Relaxed surfaces of Zr2GaC (P63/mmc)

Miller indices refer to the conventional cell with roughly a = 3.3 Å, c = 14.3 Å. A slab's termination, or an adsorbate's site, needn't be the most stable one. Unless it was free, the lattice is the bulk crystal's, which may come from another functional.

A (10-10) slab with H added as an adsorbate (C12Ga12HZr24), relaxed in r2SCAN with the first 26 atoms held:
49
Lattice="6.6647 0 0 0 14.1505 0 0 0 24.6196" pbc="T T F"
Ga 1.666 3.538 7.242
Ga 4.998 3.538 7.242
Zr 0 1.282 7.374
Zr 3.332 1.282 7.374
Zr 0 5.793 7.374
Zr 3.332 5.793 7.374
C 1.666 7.121 8.139
C 4.998 7.121 8.139
C 1.666 14.104 8.139
C 4.998 14.104 8.139
Zr 0 8.331 9.161
Zr 3.332 8.331 9.161
Zr 0 12.895 9.161
Zr 3.332 12.895 9.161
Ga 0 3.538 9.415
Ga 3.332 3.538 9.415
Zr 1.666 1.266 10.105
Zr 4.998 1.266 10.105
Zr 1.666 5.809 10.105
Zr 4.998 5.809 10.105
Ga 1.666 10.613 10.148
Ga 4.998 10.613 10.148
C 0 0 11.06
C 3.332 0 11.06
C 0 7.075 11.06
C 3.332 7.075 11.06
Ga 4.998 3.552 11.945
Ga 1.666 3.541 11.956
Zr 1.666 8.349 12.011
Zr 4.998 8.327 12.004
Zr 1.666 12.88 12.01
Zr 4.998 12.913 12.051
Ga 3.389 10.622 12.557
Ga 6.608 10.622 12.557
Zr 3.338 1.262 12.954
Zr 6.659 1.262 12.954
Zr 0.004 5.829 12.96
Zr 3.328 5.829 12.96
C 1.666 0.087 13.896
C 4.998 0.069 14.001
C 1.666 7.032 13.997
C 4.998 7.045 13.985
Ga 1.666 10.604 14.534
Zr 0 8.373 14.721
Zr 3.332 8.373 14.721
Ga 4.998 10.661 14.781
Zr 0.077 12.917 14.819
Zr 3.255 12.917 14.819
H 1.666 12.949 16.167

A (0001) slab with H added as an adsorbate (C8Ga8HZr16), relaxed in r2SCAN with the first 16 atoms held:
33
Lattice="6.6647 0 0 -3.3323 5.7718 0 0 0 26.8771" pbc="T T F"
Ga 1.666 0.962 6.315
Ga 4.998 0.962 6.315
Ga 0 3.848 6.315
Ga 3.332 3.848 6.315
Zr 0 1.924 8.499
Zr 3.332 1.924 8.499
Zr -1.666 4.81 8.499
Zr 1.666 4.81 8.499
C 0 0 9.788
C 3.332 0 9.788
C -1.666 2.886 9.788
C 1.666 2.886 9.788
Zr 1.666 0.962 11.052
Zr 4.998 0.962 11.052
Zr 0 3.848 11.052
Zr 3.332 3.848 11.052
Ga -0.023 1.934 13.332
Ga 3.355 1.937 13.332
Ga -1.669 4.785 13.332
Ga 1.669 4.811 13.331
Zr 1.666 0.962 15.586
Zr 4.999 0.969 15.6
Zr -0.006 3.845 15.599
Zr 3.338 3.845 15.6
C 0.001 0.001 16.869
C 3.332 0 16.868
C -1.666 2.886 16.866
C 1.666 2.885 16.868
Zr 0.01 1.918 18.109
Zr 3.322 1.918 18.109
Zr -1.666 4.821 18.109
Zr 1.667 4.81 18.093
H 1.668 0.963 19.089

A (0001) slab with H added as an adsorbate (C8Ga8HZr16), relaxed in r2SCAN with the first 16 atoms held:
33
Lattice="6.6647 0 0 -3.3323 5.7718 0 0 0 26.8771" pbc="T T F"
Ga 1.666 0.962 6.315
Ga 4.998 0.962 6.315
Ga 0 3.848 6.315
Ga 3.332 3.848 6.315
Zr 0 1.924 8.499
Zr 3.332 1.924 8.499
Zr -1.666 4.81 8.499
Zr 1.666 4.81 8.499
C 0 0 9.788
C 3.332 0 9.788
C -1.666 2.886 9.788
C 1.666 2.886 9.788
Zr 1.666 0.962 11.052
Zr 4.998 0.962 11.052
Zr 0 3.848 11.052
Zr 3.332 3.848 11.052
Ga -0.046 1.897 13.335
Ga 3.37 1.905 13.334
Ga -1.68 4.802 13.319
Ga 1.669 4.852 13.334
Zr 1.656 0.95 15.589
Zr 4.989 0.956 15.625
Zr -0.015 3.845 15.589
Zr 3.328 3.845 15.591
C 1.656 2.88 16.778
C 4.988 2.876 16.889
C -0.008 5.767 16.887
C 3.319 5.767 16.889
Zr 0.039 1.946 18.117
Zr 3.272 1.945 18.118
Zr 1.654 4.747 18.118
Zr -1.677 4.804 18.104
H 1.659 2.882 19.293
